Relaxed structures from a DFT study of the etch step *AgBr + *Br → AgBr2(g) (the Ag is an adatom, and takes Br from the terrace) on Ag(111) with 0.9 Br per nm² on its terrace

They can include metastable forms and reference structures, such as a clean host or a free molecule. Learned potentials proposed many of the starting structures, and made any amorphous part.

A slab (Ag65Br2), relaxed in r2SCAN+rVV10 with the first 32 atoms held:
67
Lattice="11.5303 0 0 -5.7651 9.9855 0 0 0 22.5" pbc="T T F"
Ag 0 1.664 6
Ag 2.883 1.664 6
Ag 5.765 1.664 6
Ag 8.648 1.664 6
Ag -1.441 4.161 6
Ag 1.441 4.161 6
Ag 4.324 4.161 6
Ag 7.206 4.161 6
Ag -2.883 6.657 6
Ag 0 6.657 6
Ag 2.883 6.657 6
Ag 5.765 6.657 6
Ag -4.324 9.153 6
Ag -1.441 9.153 6
Ag 1.441 9.153 6
Ag 4.324 9.153 6
Ag 1.441 0.832 8.354
Ag 4.324 0.832 8.354
Ag 7.206 0.832 8.354
Ag 10.089 0.832 8.354
Ag 0 3.329 8.354
Ag 2.883 3.329 8.354
Ag 5.765 3.329 8.354
Ag 8.648 3.329 8.354
Ag -1.441 5.825 8.354
Ag 1.441 5.825 8.354
Ag 4.324 5.825 8.354
Ag 7.206 5.825 8.354
Ag -2.883 8.321 8.354
Ag 0 8.321 8.354
Ag 2.883 8.321 8.354
Ag 5.765 8.321 8.354
Ag 0.002 0.011 10.71
Ag 2.877 0.009 10.71
Ag 5.768 0.011 10.706
Ag 8.641 0.01 10.71
Ag 1.439 2.489 10.686
Ag 4.321 2.492 10.723
Ag 7.204 2.498 10.708
Ag 10.087 2.487 10.729
Ag -0.017 5 10.664
Ag 2.881 4.996 10.666
Ag 5.775 4.992 10.694
Ag 8.628 4.991 10.697
Ag -1.44 7.491 10.686
Ag 1.449 7.484 10.7
Ag 4.313 7.486 10.694
Ag 7.196 7.494 10.692
Ag 1.38 4.191 12.926
Ag -1.451 4.191 13.014
Ag 4.34 4.193 12.996
Ag -2.881 6.676 13.033
Ag -4.328 9.131 13.039
Ag -1.442 9.132 13.032
Ag 1.443 9.123 13.031
Ag 4.327 9.141 13.035
Ag 2.895 1.647 13.07
Ag 5.737 1.63 13.056
Ag 8.681 1.635 13.067
Ag -0.008 1.652 13.086
Ag 7.211 4.218 13.056
Ag -0.003 6.665 13.06
Ag 2.89 6.67 13.103
Ag 5.756 6.674 13.061
Ag 2.759 4.814 15.142
Br 7.196 2.51 15.219
Br 1.564 2.325 15.44

A slab (Ag65Br2), relaxed in r2SCAN+rVV10 with the first 32 atoms held:
67
Lattice="11.5303 0 0 -5.7651 9.9855 0 0 0 22.5" pbc="T T F"
Ag 0 1.664 6
Ag 2.883 1.664 6
Ag 5.765 1.664 6
Ag 8.648 1.664 6
Ag -1.441 4.161 6
Ag 1.441 4.161 6
Ag 4.324 4.161 6
Ag 7.206 4.161 6
Ag -2.883 6.657 6
Ag 0 6.657 6
Ag 2.883 6.657 6
Ag 5.765 6.657 6
Ag -4.324 9.153 6
Ag -1.441 9.153 6
Ag 1.441 9.153 6
Ag 4.324 9.153 6
Ag 1.441 0.832 8.354
Ag 4.324 0.832 8.354
Ag 7.206 0.832 8.354
Ag 10.089 0.832 8.354
Ag 0 3.329 8.354
Ag 2.883 3.329 8.354
Ag 5.765 3.329 8.354
Ag 8.648 3.329 8.354
Ag -1.441 5.825 8.354
Ag 1.441 5.825 8.354
Ag 4.324 5.825 8.354
Ag 7.206 5.825 8.354
Ag -2.883 8.321 8.354
Ag 0 8.321 8.354
Ag 2.883 8.321 8.354
Ag 5.765 8.321 8.354
Ag 0.003 0.008 10.685
Ag 2.883 0.006 10.692
Ag 5.767 0.01 10.726
Ag 1.435 2.494 10.68
Ag 4.325 2.511 10.725
Ag 7.195 2.502 10.707
Ag 10.082 2.5 10.691
Ag 0.003 5.008 10.698
Ag 2.895 4.981 10.689
Ag 5.75 4.981 10.732
Ag 8.625 4.985 10.706
Ag -1.433 7.485 10.701
Ag 1.425 7.495 10.683
Ag 4.333 7.507 10.661
Ag 7.205 7.489 10.691
Ag 2.863 9.98 10.717
Ag 2.939 6.705 12.916
Ag -0.007 1.661 13.043
Ag 2.853 1.654 13.045
Ag 8.669 1.661 13.034
Ag 1.42 4.12 13.01
Ag -1.435 4.154 13.02
Ag -2.893 6.671 13.03
Ag 5.768 6.687 13.045
Ag -4.329 9.158 13.045
Ag -1.475 9.152 13.033
Ag 4.349 9.175 13.035
Ag 5.747 1.608 13.055
Ag 7.251 4.201 13.06
Ag -0.031 6.638 13.066
Ag 1.458 9.159 13.083
Ag 4.274 4.176 13.167
Ag 2.628 5.282 15.155
Br 6.025 3.178 15.257
Br 1.088 7.56 15.455

A slab (Ag65Br2), relaxed in r2SCAN+rVV10 with the first 32 atoms held:
67
Lattice="11.5303 0 0 -5.7651 9.9855 0 0 0 22.5" pbc="T T F"
Ag 0 1.664 6
Ag 2.883 1.664 6
Ag 5.765 1.664 6
Ag 8.648 1.664 6
Ag -1.441 4.161 6
Ag 1.441 4.161 6
Ag 4.324 4.161 6
Ag 7.206 4.161 6
Ag -2.883 6.657 6
Ag 0 6.657 6
Ag 2.883 6.657 6
Ag 5.765 6.657 6
Ag -4.324 9.153 6
Ag -1.441 9.153 6
Ag 1.441 9.153 6
Ag 4.324 9.153 6
Ag 1.441 0.832 8.354
Ag 4.324 0.832 8.354
Ag 7.206 0.832 8.354
Ag 10.089 0.832 8.354
Ag 0 3.329 8.354
Ag 2.883 3.329 8.354
Ag 5.765 3.329 8.354
Ag 8.648 3.329 8.354
Ag -1.441 5.825 8.354
Ag 1.441 5.825 8.354
Ag 4.324 5.825 8.354
Ag 7.206 5.825 8.354
Ag -2.883 8.321 8.354
Ag 0 8.321 8.354
Ag 2.883 8.321 8.354
Ag 5.765 8.321 8.354
Ag 2.88 0.01 10.711
Ag 5.759 0.011 10.702
Ag 11.519 0.003 10.689
Ag 1.448 2.502 10.713
Ag 4.32 2.483 10.692
Ag 7.189 2.508 10.729
Ag 10.079 2.496 10.688
Ag -2.888 5.001 10.702
Ag -0.006 5 10.685
Ag 2.875 5.001 10.673
Ag 5.781 5.006 10.688
Ag -1.455 7.48 10.714
Ag 1.437 7.494 10.686
Ag 4.327 7.483 10.722
Ag 7.198 7.485 10.712
Ag 2.876 9.979 10.684
Ag 4.349 4.173 12.917
Ag 8.658 1.645 13.042
Ag -0.018 1.666 13.045
Ag -1.424 4.147 13.024
Ag 7.235 4.106 13.048
Ag 1.402 4.178 13.03
Ag -1.437 9.146 13.031
Ag -4.346 9.173 13.021
Ag 1.435 9.158 13.039
Ag 4.304 9.175 13.043
Ag 2.842 1.649 13.082
Ag 5.776 1.636 13.088
Ag -2.839 6.688 13.068
Ag 0.009 6.661 13.069
Ag 2.842 6.692 13.076
Ag 5.694 6.702 13.09
Ag 3.007 4.899 15.139
Br 7.188 5.785 15.21
Br 4.253 2.43 15.41

A molecule (AgBr2, net moment 1 μB), relaxed in r2SCAN+rVV10:
3
AgBr2
Ag -0.001 0 0.005
Br -2.092 -1.135 -0.135
Br 2.092 1.134 0.13

A slab (Ag65Br2), relaxed in r2SCAN+rVV10 with the first 32 atoms held:
67
Lattice="11.5303 0 0 -5.7651 9.9855 0 0 0 22.5" pbc="T T F"
Ag 0 1.664 6
Ag 2.883 1.664 6
Ag 5.765 1.664 6
Ag 8.648 1.664 6
Ag -1.441 4.161 6
Ag 1.441 4.161 6
Ag 4.324 4.161 6
Ag 7.206 4.161 6
Ag -2.883 6.657 6
Ag 0 6.657 6
Ag 2.883 6.657 6
Ag 5.765 6.657 6
Ag -4.324 9.153 6
Ag -1.441 9.153 6
Ag 1.441 9.153 6
Ag 4.324 9.153 6
Ag 1.441 0.832 8.354
Ag 4.324 0.832 8.354
Ag 7.206 0.832 8.354
Ag 10.089 0.832 8.354
Ag 0 3.329 8.354
Ag 2.883 3.329 8.354
Ag 5.765 3.329 8.354
Ag 8.648 3.329 8.354
Ag -1.441 5.825 8.354
Ag 1.441 5.825 8.354
Ag 4.324 5.825 8.354
Ag 7.206 5.825 8.354
Ag -2.883 8.321 8.354
Ag 0 8.321 8.354
Ag 2.883 8.321 8.354
Ag 5.765 8.321 8.354
Ag 2.875 0.012 10.706
Ag 5.757 0.001 10.685
Ag 11.523 0.002 10.711
Ag -1.443 2.5 10.701
Ag 1.438 2.494 10.706
Ag 4.31 2.484 10.688
Ag 7.202 2.498 10.686
Ag -2.887 4.998 10.686
Ag -0.006 4.99 10.697
Ag 2.875 4.995 10.691
Ag 5.768 5.01 10.688
Ag -1.451 7.494 10.685
Ag 1.435 7.496 10.69
Ag 4.327 7.496 10.703
Ag 7.194 7.489 10.705
Ag 2.881 9.979 10.706
Ag -0.026 1.659 13.049
Ag 5.775 1.657 13.035
Ag 8.638 1.667 13.049
Ag 4.364 4.14 12.964
Ag -1.466 4.166 13.038
Ag 1.4 4.184 13.021
Ag 7.216 4.153 13.036
Ag -2.881 6.657 13.04
Ag -0.025 6.669 13.045
Ag 2.837 6.686 12.994
Ag -4.322 9.149 13.031
Ag -1.444 9.148 13.039
Ag 1.417 9.172 13.034
Ag 2.899 1.645 13.078
Ag 5.79 6.644 13.072
Ag 4.315 9.177 13.059
Ag 3.001 5 15.278
Br 1.89 2.716 15.548
Br 4.338 7.175 15.521

A slab (Ag65Br2), relaxed in r2SCAN+rVV10 with the first 32 atoms held:
67
Lattice="11.5303 0 0 -5.7651 9.9855 0 0 0 22.5" pbc="T T F"
Ag 0 1.664 6
Ag 2.883 1.664 6
Ag 5.765 1.664 6
Ag 8.648 1.664 6
Ag -1.441 4.161 6
Ag 1.441 4.161 6
Ag 4.324 4.161 6
Ag 7.206 4.161 6
Ag -2.883 6.657 6
Ag 0 6.657 6
Ag 2.883 6.657 6
Ag 5.765 6.657 6
Ag -4.324 9.153 6
Ag -1.441 9.153 6
Ag 1.441 9.153 6
Ag 4.324 9.153 6
Ag 1.441 0.832 8.354
Ag 4.324 0.832 8.354
Ag 7.206 0.832 8.354
Ag 10.089 0.832 8.354
Ag 0 3.329 8.354
Ag 2.883 3.329 8.354
Ag 5.765 3.329 8.354
Ag 8.648 3.329 8.354
Ag -1.441 5.825 8.354
Ag 1.441 5.825 8.354
Ag 4.324 5.825 8.354
Ag 7.206 5.825 8.354
Ag -2.883 8.321 8.354
Ag 0 8.321 8.354
Ag 2.883 8.321 8.354
Ag 5.765 8.321 8.354
Ag -0.002 0.005 10.685
Ag 2.884 0.008 10.702
Ag 1.439 2.497 10.697
Ag 4.313 2.507 10.712
Ag 7.203 2.501 10.692
Ag 10.082 2.499 10.69
Ag -0.001 4.997 10.698
Ag 2.878 4.985 10.695
Ag 5.746 4.99 10.717
Ag 8.64 4.995 10.689
Ag -4.328 7.495 10.685
Ag -1.45 7.499 10.694
Ag 1.427 7.5 10.694
Ag 4.33 7.499 10.677
Ag -0.002 9.981 10.713
Ag 2.865 9.981 10.717
Ag -0.019 1.654 13.03
Ag 5.771 1.676 13.028
Ag 8.647 1.678 13.045
Ag 1.4 4.142 13.02
Ag -1.461 4.159 13.046
Ag 7.21 4.165 13.045
Ag -0.049 6.645 13.009
Ag -2.91 6.657 13.029
Ag 2.924 6.69 12.959
Ag 5.775 6.674 13.04
Ag -4.33 9.158 13.045
Ag 4.339 9.166 13.04
Ag 2.875 1.647 13.051
Ag 4.348 4.174 13.086
Ag -1.468 9.168 13.054
Ag 1.46 9.178 13.086
Ag 1.529 5.922 15.276
Br 0.374 8.186 15.548
Br 2.926 3.802 15.553

A slab (Ag65Br2), relaxed in r2SCAN+rVV10 with the first 32 atoms held:
67
Lattice="11.5303 0 0 -5.7651 9.9855 0 0 0 22.5" pbc="T T F"
Ag 0 1.664 6
Ag 2.883 1.664 6
Ag 5.765 1.664 6
Ag 8.648 1.664 6
Ag -1.441 4.161 6
Ag 1.441 4.161 6
Ag 4.324 4.161 6
Ag 7.206 4.161 6
Ag -2.883 6.657 6
Ag 0 6.657 6
Ag 2.883 6.657 6
Ag 5.765 6.657 6
Ag -4.324 9.153 6
Ag -1.441 9.153 6
Ag 1.441 9.153 6
Ag 4.324 9.153 6
Ag 1.441 0.832 8.354
Ag 4.324 0.832 8.354
Ag 7.206 0.832 8.354
Ag 10.089 0.832 8.354
Ag 0 3.329 8.354
Ag 2.883 3.329 8.354
Ag 5.765 3.329 8.354
Ag 8.648 3.329 8.354
Ag -1.441 5.825 8.354
Ag 1.441 5.825 8.354
Ag 4.324 5.825 8.354
Ag 7.206 5.825 8.354
Ag -2.883 8.321 8.354
Ag 0 8.321 8.354
Ag 2.883 8.321 8.354
Ag 5.765 8.321 8.354
Ag 5.754 0.01 10.713
Ag 8.644 0.006 10.692
Ag 11.523 0.003 10.69
Ag 1.439 2.504 10.699
Ag 4.32 2.489 10.692
Ag 7.189 2.494 10.716
Ag 10.081 2.5 10.689
Ag -2.886 4.998 10.685
Ag -0.007 5.001 10.697
Ag 2.868 5.004 10.696
Ag 5.771 5.004 10.677
Ag -4.327 7.493 10.685
Ag -1.44 7.498 10.703
Ag 1.44 7.486 10.713
Ag 4.306 7.485 10.717
Ag -2.885 9.984 10.695
Ag 2.842 1.644 13.009
Ag -0.02 1.663 13.046
Ag 8.652 1.671 13.045
Ag 1.396 4.149 13.022
Ag -1.467 4.163 13.03
Ag 4.365 4.192 12.959
Ag 7.216 4.178 13.041
Ag -2.89 6.662 13.044
Ag 5.778 6.67 13.04
Ag -4.345 9.143 13.028
Ag 1.447 9.166 13.029
Ag 4.322 9.168 13.045
Ag 5.79 1.68 13.083
Ag -0.026 6.672 13.05
Ag 2.899 6.684 13.087
Ag -1.449 9.137 13.055
Ag 3 3.37 15.278
Br 4.36 1.22 15.541
Br 1.896 5.655 15.56
